Relaxed structures from a DFT study of interstitial B at the (110) twin boundary in MnP-type NiSi

They can include metastable forms and reference structures, such as a clean host or a free molecule. Learned potentials proposed many of the starting structures, and made any amorphous part.

A periodic cell (BNi72Si72), relaxed in r2SCAN with the first 24 atoms held:
145
Lattice="5.5689 6.1081 0 -5.5689 6.1081 0 0 0 25.0817" pbc="T T T"
Ni -0.311 5.533 0.007
Ni -0.311 11.641 0.007
Si -0.963 3.313 0.412
Si -0.963 9.421 0.412
Si -1.763 7.01 0.972
Si 3.806 7.011 0.972
Ni 0.387 1.621 1.335
Ni -2.457 4.832 1.305
Ni 3.112 4.832 1.305
Ni 0.387 7.729 1.335
Si -4.619 5.471 1.932
Si 0.95 5.47 1.932
Si -1.834 2.417 23.15
Si -1.834 8.524 23.15
Ni -2.398 4.675 23.747
Ni 3.171 4.675 23.747
Ni 0.327 1.778 23.777
Ni 0.327 7.886 23.777
Si 1.022 3.957 24.109
Si 1.022 10.065 24.109
Si -3.747 6.367 24.67
Si 1.822 6.367 24.67
Ni -3.096 8.587 25.075
Ni 2.473 8.587 25.075
Si 1.885 3.085 2.228
Si 1.883 9.193 2.229
Ni -0.355 3.765 2.72
Ni -0.354 9.873 2.721
Ni -3.119 6.905 2.856
Ni 2.448 6.904 2.858
Si -0.914 1.539 3.258
Si -0.912 7.648 3.264
Si -1.859 5.171 3.618
Si 3.713 5.172 3.619
Ni -5.234 5.928 4.149
Ni -2.454 2.946 4.181
Ni 0.332 5.928 4.154
Ni -2.448 9.056 4.184
Si 0.937 3.669 4.623
Si 0.928 9.779 4.635
Si -3.727 7.354 5.074
Si 1.837 7.355 5.074
Ni -0.358 1.977 5.504
Ni 2.434 5.099 5.549
Ni -0.357 8.082 5.521
Ni -3.141 5.098 5.55
Si 4.626 5.818 6.048
Si -0.951 5.821 6.051
Si -1.883 3.377 6.429
Si -1.874 9.489 6.437
Ni 0.322 4.105 6.896
Ni 0.317 10.206 6.927
Ni -2.462 7.217 6.989
Ni 3.105 7.215 6.974
Si 0.906 1.845 7.411
Si 0.904 7.949 7.434
Si -3.757 5.52 7.838
Si 1.821 5.516 7.837
Ni 2.421 3.267 8.328
Ni -0.37 6.241 8.321
Ni 5.201 6.243 8.307
Ni 2.41 9.374 8.342
Si -0.981 3.99 8.79
Si -0.952 10.137 8.873
Si -1.892 7.668 9.245
Si 3.671 7.656 9.233
Ni 0.303 2.274 9.626
Ni -2.472 5.432 9.734
Ni 3.104 5.432 9.748
Ni 0.308 8.422 9.661
Si 0.915 6.177 10.227
Si -4.69 6.101 10.254
Si 1.804 3.695 10.541
Si 1.841 9.829 10.593
Ni -0.429 4.487 11
Ni -3.189 7.565 11.156
Ni 2.401 7.585 11.185
Ni -0.334 10.455 11.232
Si -1.001 2.214 11.521
Si -1.059 8.296 11.567
Si -1.875 5.897 12.072
Si 3.768 5.91 12.052
B 1.018 4.361 12.349
Ni 0.304 0.552 12.499
Ni -2.459 3.663 12.521
Ni 3.016 3.704 12.524
Ni 0.309 6.658 12.509
Si 0.943 8.949 12.933
Si 0.857 2.57 13.242
Si -3.789 5.214 13.527
Si 1.932 5.442 13.695
Ni -3.041 7.365 13.844
Ni -0.325 4.553 13.924
Ni 2.487 7.551 13.869
Ni -0.389 10.656 13.896
Si -0.898 6.789 14.485
Si 4.654 6.825 14.49
Si -1.837 3.104 14.813
Si -1.884 9.178 14.786
Ni 0.358 8.519 15.297
Ni 0.372 2.398 15.444
Ni -2.424 5.362 15.412
Ni 3.186 5.369 15.506
Si 0.919 10.737 15.829
Si 0.961 4.625 15.875
Si -3.68 7.067 16.238
Si 1.87 7.119 16.209
Ni -0.321 6.338 16.728
Ni 5.251 6.334 16.741
Ni 2.476 3.191 16.789
Ni 2.447 9.33 16.761
Si -0.922 8.59 17.215
Si -0.965 2.487 17.272
Si -1.843 4.924 17.652
Si 3.743 4.902 17.691
Ni 0.357 4.174 18.104
Ni 0.361 10.293 18.098
Ni -2.42 7.172 18.167
Ni 3.128 7.162 18.164
Si 0.933 6.444 18.642
Si -4.627 6.45 18.651
Si 1.867 2.77 19.04
Si 1.864 8.885 19.025
Ni -0.33 2.053 19.536
Ni -0.328 8.162 19.521
Ni -3.115 5.041 19.569
Ni 2.45 5.041 19.574
Si -0.924 4.308 20.006
Si -0.917 10.413 20.012
Si -1.827 6.736 20.452
Si 3.739 6.731 20.454
Ni -2.433 2.879 20.927
Ni -5.216 6.007 20.902
Ni 0.352 6.008 20.898
Ni -2.429 8.99 20.934
Si 0.946 2.124 21.467
Si 0.942 8.233 21.457
Si -3.687 4.593 21.818
Si 1.88 4.595 21.82
Ni -0.328 3.851 22.223
Ni -0.326 9.959 22.228
Ni -3.129 6.817 22.359
Ni 2.438 6.821 22.358
Si -0.894 6.138 22.851
Si 4.673 6.139 22.854

A periodic cell (BNi72Si72), relaxed in r2SCAN with the first 24 atoms held:
145
Lattice="5.5689 6.1081 0 -5.5689 6.1081 0 0 0 25.0817" pbc="T T T"
Ni -0.311 5.533 0.007
Ni -0.311 11.641 0.007
Si -0.963 3.313 0.412
Si -0.963 9.421 0.412
Si -1.763 7.01 0.972
Si 3.806 7.011 0.972
Ni 0.387 1.621 1.335
Ni -2.457 4.832 1.305
Ni 3.112 4.832 1.305
Ni 0.387 7.729 1.335
Si -4.619 5.471 1.932
Si 0.95 5.47 1.932
Si -1.834 2.417 23.15
Si -1.834 8.524 23.15
Ni -2.398 4.675 23.747
Ni 3.171 4.675 23.747
Ni 0.327 1.778 23.777
Ni 0.327 7.886 23.777
Si 1.022 3.957 24.109
Si 1.022 10.065 24.109
Si -3.747 6.367 24.67
Si 1.822 6.367 24.67
Ni -3.096 8.587 25.075
Ni 2.473 8.587 25.075
Si 1.889 3.082 2.233
Si 1.889 9.191 2.232
Ni -0.346 3.759 2.726
Ni -0.349 9.87 2.724
Ni -3.114 6.899 2.857
Ni 2.455 6.901 2.857
Si -0.907 1.532 3.265
Si -0.904 7.642 3.267
Si -1.849 5.167 3.622
Si 3.713 5.166 3.627
Ni -2.442 2.94 4.188
Ni -5.229 5.916 4.154
Ni 0.346 5.922 4.155
Ni -2.442 9.048 4.188
Si 0.941 3.666 4.641
Si 0.942 9.767 4.635
Si -3.723 7.343 5.068
Si 1.857 7.341 5.08
Ni -0.346 1.966 5.518
Ni -0.341 8.069 5.522
Ni -3.123 5.085 5.555
Ni 2.445 5.084 5.57
Si -0.923 5.796 6.058
Si 4.639 5.804 6.059
Si -1.864 3.366 6.446
Si -1.863 9.471 6.444
Ni 0.339 4.081 6.939
Ni 0.335 10.188 6.92
Ni -2.448 7.197 6.963
Ni 3.125 7.201 6.992
Si 0.921 1.817 7.424
Si 0.924 7.928 7.435
Si -3.732 5.493 7.846
Si 1.847 5.497 7.871
Ni -0.335 6.21 8.326
Ni 5.221 6.214 8.321
Ni 2.438 3.237 8.352
Ni 2.442 9.341 8.357
Si -0.918 3.977 8.878
Si -0.938 10.095 8.858
Si -1.911 7.594 9.193
Si 3.692 7.628 9.254
Ni 0.341 2.25 9.648
Ni -2.438 5.373 9.748
Ni 0.33 8.358 9.664
Ni 3.133 5.402 9.788
Si -4.674 6.071 10.269
Si 0.903 6.077 10.304
Si 1.864 3.676 10.601
Si 1.833 9.806 10.58
Ni -3.184 7.521 11.15
Ni -0.287 4.305 11.211
Ni 2.393 7.557 11.213
Ni -0.345 10.456 11.153
Si -1.061 8.247 11.422
Si -0.994 2.131 11.538
Si -1.817 5.81 12.012
Si 3.764 5.853 12.101
Ni 0.33 0.563 12.54
Ni -2.393 3.647 12.514
Ni 3.155 3.579 12.561
Ni 0.283 6.758 12.574
Si 0.97 2.791 12.944
Si 1.125 8.985 12.877
Si 1.809 5.229 13.536
Si -3.721 5.26 13.535
B -0.857 8.429 13.484
Ni 2.492 7.404 13.846
Ni -0.337 4.496 13.869
Ni -3.048 7.457 13.881
Ni -0.325 10.565 13.858
Si 4.661 6.75 14.469
Si -0.901 6.631 14.556
Si -1.866 3.049 14.783
Si -2.009 9.329 14.907
Ni 0.366 2.38 15.285
Ni 0.331 8.498 15.253
Ni -2.452 5.344 15.459
Ni 3.114 5.407 15.46
Si 0.895 4.624 15.844
Si 0.916 10.726 15.831
Si -3.71 7.083 16.21
Si 1.826 7.109 16.203
Ni 5.238 6.341 16.722
Ni 2.444 9.31 16.741
Ni 2.416 3.21 16.808
Ni -0.353 6.342 16.76
Si -0.933 2.481 17.204
Si -0.938 8.591 17.218
Si -1.863 4.901 17.677
Si 3.728 4.922 17.67
Ni 0.335 4.183 18.1
Ni 3.126 7.173 18.131
Ni 0.346 10.29 18.094
Ni -2.447 7.17 18.159
Si -4.641 6.448 18.637
Si 0.936 6.452 18.647
Si 1.847 2.773 19.044
Si 1.862 8.888 19.015
Ni -0.341 2.055 19.515
Ni -0.335 8.165 19.517
Ni -3.13 5.046 19.576
Ni 2.444 5.044 19.57
Si -0.934 4.31 20.011
Si -0.928 10.418 20.006
Si -1.835 6.74 20.448
Si 3.73 6.739 20.439
Ni -2.44 2.881 20.926
Ni -5.226 6.011 20.896
Ni 0.345 6.012 20.896
Ni -2.438 8.993 20.929
Si 0.932 2.126 21.46
Si 0.936 8.236 21.455
Si -3.695 4.596 21.82
Si 1.875 4.598 21.819
Ni -0.332 3.855 22.226
Ni -0.331 9.962 22.224
Ni -3.135 6.822 22.355
Ni 2.436 6.823 22.352
Si 4.67 6.141 22.85
Si -0.899 6.141 22.851

A periodic cell (BNi72Si72), relaxed in r2SCAN with the first 24 atoms held:
145
Lattice="5.5689 6.1081 0 -5.5689 6.1081 0 0 0 25.0817" pbc="T T T"
Ni -0.311 5.533 0.007
Ni -0.311 11.641 0.007
Si -0.963 3.313 0.412
Si -0.963 9.421 0.412
Si -1.763 7.01 0.972
Si 3.806 7.011 0.972
Ni 0.387 1.621 1.335
Ni -2.457 4.832 1.305
Ni 3.112 4.832 1.305
Ni 0.387 7.729 1.335
Si -4.619 5.471 1.932
Si 0.95 5.47 1.932
Si -1.834 2.417 23.15
Si -1.834 8.524 23.15
Ni -2.398 4.675 23.747
Ni 3.171 4.675 23.747
Ni 0.327 1.778 23.777
Ni 0.327 7.886 23.777
Si 1.022 3.957 24.109
Si 1.022 10.065 24.109
Si -3.747 6.367 24.67
Si 1.822 6.367 24.67
Ni -3.096 8.587 25.075
Ni 2.473 8.587 25.075
Si 1.89 3.082 2.236
Si 1.89 9.191 2.236
Ni -0.346 3.761 2.73
Ni -0.346 9.869 2.73
Ni -3.112 6.9 2.86
Ni 2.457 6.899 2.86
Si -0.904 1.534 3.269
Si -0.905 7.642 3.268
Si -1.852 5.167 3.631
Si 3.718 5.167 3.631
Ni -2.44 2.942 4.192
Ni -5.223 5.921 4.159
Ni 0.345 5.921 4.158
Ni -2.44 9.05 4.191
Si 0.944 3.665 4.645
Si 0.945 9.774 4.645
Si -3.71 7.341 5.081
Si 1.859 7.341 5.082
Ni -0.339 1.965 5.523
Ni -0.34 8.075 5.523
Ni -3.12 5.083 5.576
Ni 2.449 5.084 5.574
Si -0.921 5.801 6.066
Si 4.646 5.799 6.063
Si -1.856 3.364 6.454
Si -1.86 9.471 6.454
Ni 0.34 4.08 6.945
Ni 0.339 10.188 6.945
Ni -2.441 7.199 6.991
Ni 3.128 7.199 6.992
Si 0.931 1.823 7.432
Si 0.928 7.928 7.433
Si -3.724 5.499 7.874
Si 1.844 5.5 7.874
Ni -0.34 6.218 8.329
Ni 5.229 6.218 8.321
Ni 2.442 3.245 8.362
Ni 2.442 9.35 8.357
Si -0.925 3.999 8.894
Si -0.933 10.106 8.887
Si -1.878 7.628 9.242
Si 3.703 7.635 9.241
Ni 0.342 2.271 9.651
Ni 0.327 8.371 9.653
Ni -2.434 5.401 9.792
Ni 3.136 5.408 9.787
Si -4.674 6.089 10.28
Si 0.903 6.083 10.287
Si 1.835 3.704 10.6
Si 1.823 9.807 10.575
Ni -3.17 7.557 11.172
Ni 2.409 7.56 11.168
Ni -0.328 10.449 11.218
Ni -0.309 4.344 11.26
Si -1.006 2.163 11.525
Si -1.025 8.272 11.535
Si -1.831 5.877 12.093
Si 3.75 5.866 12.11
Ni 0.319 0.582 12.519
Ni 3.099 3.635 12.517
Ni -2.466 3.657 12.478
Ni 0.304 6.686 12.517
Si 0.966 8.906 12.908
Si 0.947 2.808 12.957
Si -3.789 5.217 13.5
Si 1.762 5.194 13.472
Ni 2.449 7.344 13.795
Ni -3.123 7.401 13.84
Ni -0.36 10.604 13.857
Ni -0.37 4.505 14.01
Si -0.969 6.801 14.413
Si 4.66 6.773 14.444
Si -1.99 2.979 14.621
Si -1.854 9.137 14.762
Ni 0.383 8.439 15.251
Ni 0.324 2.403 15.351
Ni -2.43 5.301 15.415
Ni 3.203 5.316 15.374
Si 1.119 4.622 15.796
Si 0.919 10.656 15.796
B -0.96 4.014 16.122
Si 1.889 7.043 16.165
Si -3.71 7.052 16.177
Ni -0.338 6.217 16.643
Ni 2.493 3.144 16.745
Ni 5.247 6.266 16.679
Ni 2.502 9.27 16.726
Si -0.892 8.526 17.18
Si -0.888 2.273 17.327
Si 3.737 4.86 17.633
Si -1.948 4.968 17.728
Ni 0.307 4.119 17.993
Ni 3.089 7.112 18.146
Ni -2.447 7.164 18.13
Ni 0.365 10.255 18.069
Si -4.661 6.432 18.629
Si 0.889 6.397 18.608
Si 1.849 2.763 19.008
Si 1.863 8.854 19.011
Ni 2.445 5.023 19.533
Ni -0.332 8.147 19.496
Ni -0.344 2.052 19.558
Ni -3.152 5.034 19.594
Si -0.927 4.299 19.983
Si -0.916 10.401 19.987
Si -1.836 6.737 20.444
Si 3.718 6.711 20.455
Ni -2.446 2.871 20.927
Ni -5.232 6.003 20.891
Ni 0.343 6.002 20.877
Ni -2.438 8.988 20.912
Si 0.929 8.226 21.45
Si 0.951 2.119 21.471
Si -3.699 4.587 21.825
Si 1.882 4.599 21.804
Ni -0.326 3.847 22.209
Ni -0.334 9.96 22.221
Ni -3.128 6.814 22.357
Ni 2.429 6.82 22.358
Si -0.89 6.136 22.843
Si 4.67 6.138 22.851

A periodic cell (BNi72Si72), relaxed in r2SCAN with the first 24 atoms held:
145
Lattice="5.5689 6.1081 0 -5.5689 6.1081 0 0 0 25.0817" pbc="T T T"
Ni -0.311 5.533 0.007
Ni -0.311 11.641 0.007
Si -0.963 3.313 0.412
Si -0.963 9.421 0.412
Si -1.763 7.01 0.972
Si 3.806 7.011 0.972
Ni 0.387 1.621 1.335
Ni -2.457 4.832 1.305
Ni 3.112 4.832 1.305
Ni 0.387 7.729 1.335
Si -4.619 5.471 1.932
Si 0.95 5.47 1.932
Si -1.834 2.417 23.15
Si -1.834 8.524 23.15
Ni -2.398 4.675 23.747
Ni 3.171 4.675 23.747
Ni 0.327 1.778 23.777
Ni 0.327 7.886 23.777
Si 1.022 3.957 24.109
Si 1.022 10.065 24.109
Si -3.747 6.367 24.67
Si 1.822 6.367 24.67
Ni -3.096 8.587 25.075
Ni 2.473 8.587 25.075
Si 1.886 3.084 2.225
Si 1.889 9.192 2.224
Ni -0.35 3.765 2.716
Ni -0.351 9.877 2.712
Ni -3.117 6.903 2.866
Ni 2.457 6.905 2.86
Si -0.902 1.537 3.263
Si -0.907 7.651 3.254
Si -1.84 5.18 3.61
Si 3.723 5.179 3.613
Ni 0.348 5.943 4.147
Ni -2.431 2.955 4.176
Ni -5.227 5.929 4.168
Ni -2.444 9.062 4.171
Si 0.941 3.685 4.623
Si 0.96 9.775 4.597
Si -3.721 7.365 5.085
Si 1.861 7.367 5.084
Ni -0.336 1.984 5.511
Ni -3.114 5.112 5.536
Ni 2.439 5.118 5.538
Ni -0.338 8.09 5.5
Si -0.927 5.824 6.047
Si 4.64 5.854 6.08
Si -1.849 3.386 6.42
Si -1.892 9.492 6.388
Ni 0.362 10.237 6.837
Ni 0.33 4.088 6.913
Ni -2.441 7.227 6.978
Ni 3.12 7.221 7.009
Si 0.91 7.98 7.433
Si 0.906 1.828 7.457
Si -3.696 5.521 7.836
Si 1.775 5.544 7.804
Ni -0.363 6.262 8.311
Ni 2.459 9.39 8.302
Ni 2.409 3.26 8.351
Ni 5.26 6.216 8.392
Si -1.004 10.003 8.623
Si -0.894 4.027 8.878
Si -1.834 7.698 9.271
Si 3.696 7.7 9.278
Ni 3.061 5.465 9.644
Ni 0.342 2.318 9.723
Ni 0.36 8.479 9.69
Ni -2.378 5.467 9.761
B -0.607 11.207 10.139
Si 0.86 6.134 10.277
Si -4.493 6.18 10.293
Si 2.136 9.684 10.513
Si 1.872 3.763 10.64
Ni -3.075 7.636 11.222
Ni -0.334 4.36 11.253
Ni 2.447 7.456 11.266
Si -1.033 2.163 11.618
Si -0.903 8.325 11.595
Ni 0.33 10.396 11.684
Si 3.886 5.629 11.878
Si -1.804 5.894 12.188
Ni 0.312 0.646 12.598
Ni -2.532 3.637 12.587
Ni 3.106 3.591 12.618
Ni 0.343 6.648 12.567
Si 0.954 2.836 13.007
Si 0.918 8.8 13.211
Si -3.835 5.255 13.536
Si 1.857 5.25 13.498
Ni -0.352 4.533 13.916
Ni -3.087 7.417 13.878
Ni 2.457 7.437 13.989
Ni -0.431 10.647 14.007
Si -0.915 6.792 14.507
Si 4.623 6.793 14.499
Si -1.872 3.085 14.828
Si -1.901 9.155 14.857
Ni 0.35 2.392 15.325
Ni -2.455 5.355 15.417
Ni 3.111 5.365 15.433
Ni 0.332 8.494 15.421
Si 0.918 4.62 15.845
Si 0.925 10.733 15.86
Si -3.715 7.087 16.215
Si 1.851 7.07 16.263
Ni -0.348 6.325 16.743
Ni 5.222 6.332 16.743
Ni 2.425 3.206 16.789
Ni 2.441 9.307 16.789
Si -0.947 2.473 17.232
Si -0.978 8.581 17.28
Si -1.86 4.908 17.651
Si 3.71 4.913 17.661
Ni 0.335 4.175 18.103
Ni 0.337 10.277 18.106
Ni -2.459 7.152 18.176
Ni 3.125 7.164 18.179
Si -4.65 6.438 18.644
Si 0.921 6.439 18.654
Si 1.844 2.77 19.036
Si 1.847 8.873 19.041
Ni -0.344 2.047 19.526
Ni -0.345 8.153 19.541
Ni -3.131 5.03 19.563
Ni 2.439 5.035 19.572
Si -0.936 4.303 20.009
Si -0.935 10.411 20.011
Si -1.847 6.724 20.457
Si 3.729 6.728 20.458
Ni -2.441 2.878 20.932
Ni -5.227 6.005 20.9
Ni 0.34 6.003 20.903
Ni -2.444 8.986 20.933
Si 0.931 2.121 21.462
Si 0.936 8.229 21.469
Si -3.693 4.596 21.818
Si 1.873 4.593 21.82
Ni -0.333 3.852 22.227
Ni -0.332 9.96 22.227
Ni -3.138 6.82 22.363
Ni 2.434 6.818 22.364
Si -0.9 6.139 22.855
Si 4.672 6.139 22.854

A periodic cell (BNi72Si72), relaxed in r2SCAN with the first 24 atoms held:
145
Lattice="5.5689 6.1081 0 -5.5689 6.1081 0 0 0 25.0817" pbc="T T T"
Ni -0.311 5.533 0.007
Ni -0.311 11.641 0.007
Si -0.963 3.313 0.412
Si -0.963 9.421 0.412
Si -1.763 7.01 0.972
Si 3.806 7.011 0.972
Ni 0.387 1.621 1.335
Ni -2.457 4.832 1.305
Ni 3.112 4.832 1.305
Ni 0.387 7.729 1.335
Si -4.619 5.471 1.932
Si 0.95 5.47 1.932
Si -1.834 2.417 23.15
Si -1.834 8.524 23.15
Ni -2.398 4.675 23.747
Ni 3.171 4.675 23.747
Ni 0.327 1.778 23.777
Ni 0.327 7.886 23.777
Si 1.022 3.957 24.109
Si 1.022 10.065 24.109
Si -3.747 6.367 24.67
Si 1.822 6.367 24.67
Ni -3.096 8.587 25.075
Ni 2.473 8.587 25.075
Si 1.889 3.082 2.237
Si 1.888 9.19 2.237
Ni -0.348 3.76 2.73
Ni -0.349 9.869 2.73
Ni -3.114 6.899 2.86
Ni 2.455 6.899 2.861
Si -0.908 1.534 3.269
Si -0.906 7.641 3.27
Si -1.854 5.165 3.632
Si 3.713 5.165 3.633
Ni -2.445 2.939 4.195
Ni -5.229 5.919 4.159
Ni 0.342 5.919 4.161
Ni -2.444 9.047 4.195
Si 0.938 3.662 4.648
Si 0.937 9.77 4.648
Si -3.719 7.339 5.082
Si 1.854 7.338 5.087
Ni -0.347 1.962 5.528
Ni -0.345 8.069 5.529
Ni -3.127 5.082 5.574
Ni 2.444 5.08 5.578
Si -0.929 5.795 6.065
Si 4.641 5.798 6.068
Si -1.87 3.358 6.459
Si -1.866 9.466 6.457
Ni 0.33 4.074 6.947
Ni 0.331 10.181 6.948
Ni -2.452 7.194 6.991
Ni 3.118 7.193 7.001
Si 0.913 1.816 7.443
Si 0.919 7.925 7.445
Si -3.736 5.492 7.869
Si 1.834 5.492 7.876
Ni -0.35 6.211 8.328
Ni 5.216 6.21 8.333
Ni 2.433 3.232 8.364
Ni 2.435 9.34 8.372
Si -0.938 3.985 8.891
Si -0.926 10.089 8.9
Si -1.888 7.62 9.239
Si 3.674 7.615 9.264
Ni 0.306 2.249 9.672
Ni 0.328 8.354 9.676
Ni -2.444 5.396 9.779
Ni 3.127 5.384 9.787
Si -4.682 6.059 10.278
Si 0.884 6.059 10.292
Si 1.817 3.686 10.592
Si 1.867 9.785 10.609
Ni -0.346 4.313 11.235
Ni -3.2 7.533 11.175
Ni 2.381 7.526 11.22
Ni -0.293 10.399 11.256
Si -1.082 8.229 11.524
Si -1.051 2.15 11.565
Si -1.833 5.835 12.099
Si 3.758 5.826 12.065
Ni 0.291 0.593 12.525
Ni 3.088 3.637 12.513
Ni 0.296 6.688 12.528
Ni -2.48 3.616 12.611
Si 0.885 8.885 12.817
Si 0.969 2.829 12.92
Si -3.838 5.264 13.451
Si 1.828 5.285 13.519
Ni -3.121 7.402 13.843
Ni -0.311 4.55 13.869
Ni 2.465 7.504 13.928
Ni -0.443 10.64 13.86
Si 4.66 6.739 14.483
Si -0.96 6.767 14.455
B 2.021 9.536 14.538
Si -1.594 2.996 14.818
Si -1.904 9.153 14.77
Ni 0.368 8.497 15.247
Ni 0.459 2.336 15.301
Ni -2.455 5.264 15.354
Ni 3.136 5.354 15.429
Si 0.95 4.592 15.821
Si 0.83 10.727 15.861
Si -3.664 7.008 16.203
Si 1.817 7.011 16.232
Ni 2.465 3.165 16.746
Ni -0.352 6.297 16.699
Ni 5.234 6.318 16.744
Ni 2.469 9.263 16.664
Si -0.895 2.448 17.228
Si -0.928 8.566 17.196
Si -1.864 4.884 17.626
Si 3.705 4.887 17.655
Ni 0.354 4.158 18.089
Ni -2.427 7.147 18.144
Ni 3.125 7.157 18.128
Ni 0.347 10.267 18.09
Si -4.624 6.435 18.641
Si 0.918 6.431 18.629
Si 1.875 2.762 19.017
Si 1.876 8.878 18.987
Ni -0.327 2.044 19.516
Ni -0.328 8.157 19.509
Ni -3.114 5.029 19.557
Ni 2.443 5.034 19.562
Si -0.923 4.3 19.993
Si -0.927 10.411 20.001
Si -1.831 6.732 20.439
Si 3.735 6.727 20.436
Ni -2.435 2.874 20.911
Ni -5.218 6.006 20.892
Ni 0.348 6.005 20.887
Ni -2.433 8.985 20.926
Si 0.939 8.231 21.449
Si 0.941 2.123 21.457
Si -3.687 4.59 21.811
Si 1.879 4.593 21.816
Ni -0.329 3.85 22.219
Ni -0.327 9.958 22.221
Ni 2.439 6.821 22.348
Ni -3.129 6.817 22.351
Si -0.893 6.137 22.845
Si 4.673 6.138 22.847

A periodic cell (BNi72Si72), relaxed in r2SCAN with the first 24 atoms held:
145
Lattice="5.5689 6.1081 0 -5.5689 6.1081 0 0 0 25.0817" pbc="T T T"
Ni -0.311 5.533 0.007
Ni -0.311 11.641 0.007
Si -0.963 3.313 0.412
Si -0.963 9.421 0.412
Si -1.763 7.01 0.972
Si 3.806 7.011 0.972
Ni 0.387 1.621 1.335
Ni -2.457 4.832 1.305
Ni 3.112 4.832 1.305
Ni 0.387 7.729 1.335
Si -4.619 5.471 1.932
Si 0.95 5.47 1.932
Si -1.834 2.417 23.15
Si -1.834 8.524 23.15
Ni -2.398 4.675 23.747
Ni 3.171 4.675 23.747
Ni 0.327 1.778 23.777
Ni 0.327 7.886 23.777
Si 1.022 3.957 24.109
Si 1.022 10.065 24.109
Si -3.747 6.367 24.67
Si 1.822 6.367 24.67
Ni -3.096 8.587 25.075
Ni 2.473 8.587 25.075
Si 1.885 3.087 2.236
Si 1.884 9.195 2.231
Ni -0.351 3.765 2.736
Ni -0.352 9.875 2.724
Ni -3.118 6.909 2.863
Ni 2.45 6.908 2.859
Si -0.909 1.539 3.267
Si -0.915 7.653 3.266
Si -1.857 5.176 3.629
Si 3.723 5.179 3.619
Ni -2.451 2.952 4.186
Ni -5.222 5.929 4.153
Ni 0.33 5.927 4.156
Ni -2.45 9.064 4.196
Si 0.925 9.781 4.647
Si 0.928 3.68 4.664
Si -3.708 7.353 5.085
Si 1.831 7.36 5.066
Ni -0.346 1.983 5.523
Ni 2.445 5.099 5.549
Ni -0.363 8.078 5.526
Ni -3.134 5.093 5.568
Si -0.923 5.806 6.083
Si 4.657 5.813 6.061
Si -1.902 3.368 6.435
Si -1.883 9.481 6.464
Ni 0.312 4.071 7.035
Ni -2.439 7.199 7.024
Ni 3.125 7.226 6.958
Ni 0.307 10.184 6.957
Si 0.942 1.786 7.406
Si 0.872 7.883 7.432
Si 1.937 5.537 7.792
Si -3.762 5.508 7.88
Ni 5.21 6.25 8.338
Ni 2.331 9.327 8.35
Ni 2.405 3.289 8.405
Ni -0.329 6.15 8.403
Si -1.208 3.937 8.827
Si -0.93 10.128 8.915
B 0.766 4.433 9.208
Si -1.883 7.641 9.293
Si 3.649 7.623 9.256
Ni 0.297 2.361 9.6
Ni 0.314 8.379 9.666
Ni -2.498 5.439 9.817
Ni 3.155 5.419 9.84
Si -4.714 6.12 10.308
Si 0.913 6.196 10.388
Si 1.805 9.818 10.622
Si 1.966 3.594 10.702
Ni -0.316 4.356 11.116
Ni 2.441 7.57 11.226
Ni -3.153 7.516 11.251
Ni -0.335 10.45 11.259
Si -0.969 2.173 11.562
Si -0.99 8.261 11.598
Si -1.781 5.843 12.136
Si 3.759 5.873 12.172
Ni -2.45 3.642 12.511
Ni 0.325 0.572 12.569
Ni 3.125 3.635 12.596
Ni 0.332 6.685 12.591
Si 0.981 2.776 13.014
Si 0.988 8.913 12.986
Si -3.78 5.207 13.522
Si 1.779 5.208 13.555
Ni -0.369 4.483 13.867
Ni -3.097 7.378 13.887
Ni 2.477 7.383 13.87
Ni -0.36 10.606 13.904
Si -0.935 6.739 14.502
Si 4.633 6.754 14.5
Si -1.876 3.03 14.781
Si -1.865 9.132 14.809
Ni 0.36 2.354 15.306
Ni 0.364 8.456 15.294
Ni -2.443 5.313 15.42
Ni 3.128 5.316 15.437
Si 0.913 4.577 15.835
Si 0.921 10.686 15.833
Si -3.706 7.047 16.202
Si 1.861 7.046 16.197
Ni -0.336 6.292 16.727
Ni 5.235 6.293 16.725
Ni 2.452 9.275 16.749
Ni 2.452 3.166 16.758
Si -0.937 2.445 17.21
Si -0.93 8.55 17.212
Si -1.851 4.875 17.648
Si 3.722 4.873 17.653
Ni 0.348 4.144 18.09
Ni -2.438 7.135 18.143
Ni 3.13 7.133 18.137
Ni 0.351 10.253 18.088
Si -4.637 6.417 18.631
Si 0.932 6.417 18.631
Si 1.867 2.747 19.018
Si 1.869 8.854 19.015
Ni -0.331 2.029 19.508
Ni -0.33 8.139 19.511
Ni -3.119 5.018 19.559
Ni 2.45 5.019 19.561
Si -0.921 4.287 20
Si -0.92 10.396 20
Si -1.836 6.718 20.439
Si 3.733 6.719 20.437
Ni -2.435 2.867 20.922
Ni -5.22 5.996 20.892
Ni 0.348 5.996 20.892
Ni -2.435 8.975 20.923
Si 0.937 2.114 21.452
Si 0.938 8.222 21.453
Si -3.687 4.586 21.813
Si 1.882 4.586 21.813
Ni -0.326 3.846 22.223
Ni -0.326 9.953 22.222
Ni -3.129 6.814 22.353
Ni 2.441 6.814 22.352
Si -0.894 6.136 22.847
Si 4.676 6.136 22.847
